Relaxed surfaces of Ta2ZrC2 (R-3m)

Miller indices refer to the conventional cell with roughly a = 3.2 Å, c = 23.1 Å. A slab's termination, or an adsorbate's site, needn't be the most stable one. Unless it was free, the lattice is the bulk crystal's, which may come from another functional.

A (01-15) slab (12 C, 12 Ta and 6 Zr atoms), relaxed in r2SCAN:
30
Lattice="3.1911 0 0 1.5956 8.9356 0 0 0 27.3065" pbc="T T F"
C 3.189 4.99 7.619
C 3.19 1.502 7.713
Zr 1.594 3.257 7.737
Ta 1.593 6.389 7.696
Ta 1.595 0.107 8.04
Ta 3.188 4.982 9.895
C 1.594 3.512 10.015
C 1.595 0.097 10.148
Zr 3.19 1.833 10.122
Ta 1.596 7.53 10.348
Ta 1.594 3.573 12.229
C 3.19 2.099 12.421
Zr 1.595 0.386 12.469
C 1.596 7.6 12.513
Ta 3.193 6.124 12.712
Ta 3.19 2.164 14.594
C 1.595 0.688 14.793
Zr 1.596 7.903 14.837
C 3.192 6.189 14.885
Ta 1.597 4.715 15.077
Ta 1.595 0.758 16.958
Zr 3.192 6.455 17.184
C 1.596 8.191 17.158
C 1.597 4.776 17.291
Ta 3.194 3.306 17.411
Ta 1.596 8.181 19.267
Ta 1.598 1.899 19.611
Zr 1.597 5.031 19.57
C 3.192 6.786 19.594
C 3.193 3.298 19.688

A (01-18) slab (12 C, 12 Ta and 6 Zr atoms), relaxed in r2SCAN:
30
Lattice="3.1911 0 0 0 10.6274 0 0 0 25.9222" pbc="T T F"
C 1.596 5.064 7.609
Ta 0 3.675 7.657
Zr 0 6.824 8.007
C 1.596 8.533 8.241
Ta 0 9.889 8.62
Ta 1.596 1.677 9.512
C 0 3.197 9.644
Zr 1.596 4.903 10.013
C 0 6.566 10.276
Ta 1.596 8.016 10.482
Ta 0 10.403 11.496
C 1.596 1.266 11.613
Zr 0 2.956 11.962
C 1.596 4.642 12.311
Ta 0 6.127 12.443
Ta 1.596 8.507 13.479
C 0 9.992 13.611
Zr 1.596 1.051 13.96
C 0 2.741 14.309
Ta 1.596 4.232 14.426
Ta 0 6.619 15.44
C 1.596 8.069 15.646
Zr 0 9.731 15.91
C 1.596 0.81 16.279
Ta 0 2.33 16.411
Ta 1.596 4.746 17.302
C 0 6.101 17.682
Zr 1.596 7.81 17.915
Ta 1.596 0.332 18.266
C 0 9.57 18.313

A (0001) slab (4 C, 4 Ta and 2 Zr atoms), relaxed in r2SCAN:
10
Lattice="3.1911 0 0 -1.5956 2.7636 0 0 0 27.8791" pbc="T T F"
Ta 0 0 7.561
C 1.596 0.921 8.613
Zr 0 1.842 10.12
C 0 0 11.571
Ta 1.596 0.921 12.71
Ta 0 1.842 15.17
C 0 0 16.308
Zr 1.596 0.921 17.759
C 0 1.842 19.266
Ta 0 0 20.318

A (0 1 -1 11) slab (14 C, 14 Ta and 7 Zr atoms), relaxed in r2SCAN:
35
Lattice="3.1911 0 0 1.5956 12.7008 0 0 0 26.9415" pbc="T T F"
Ta 3.191 3.127 7.657
C 1.596 4.493 7.833
Zr 3.191 6.141 8.506
C 1.596 7.776 9.022
Ta 1.596 0.833 9.242
C 3.191 2.236 9.541
Ta 3.191 9.06 9.589
Zr 1.596 3.9 10.172
C 3.191 5.511 10.706
Ta 1.596 11.299 10.848
Ta 1.596 6.905 11.136
C 1.596 0.05 11.178
Zr 3.191 1.679 11.822
C 1.596 3.284 12.415
Ta 3.191 9.103 12.504
Ta 3.191 4.724 12.767
C 1.596 10.563 12.857
Zr 3.191 12.172 13.471
C 3.191 1.081 14.084
Ta 1.596 6.92 14.174
Ta 1.596 2.541 14.437
C 3.191 8.36 14.526
Zr 1.596 9.964 15.12
Ta 3.191 4.739 15.806
C 3.191 11.594 15.764
Ta 3.191 0.345 16.093
C 1.596 6.133 16.235
Zr 3.191 7.744 16.769
Ta 1.596 2.584 17.353
C 1.596 9.408 17.401
Ta 3.191 10.811 17.7
C 3.191 3.868 17.92
Zr 1.596 5.503 18.436
C 3.191 7.151 19.108
Ta 1.596 8.517 19.285
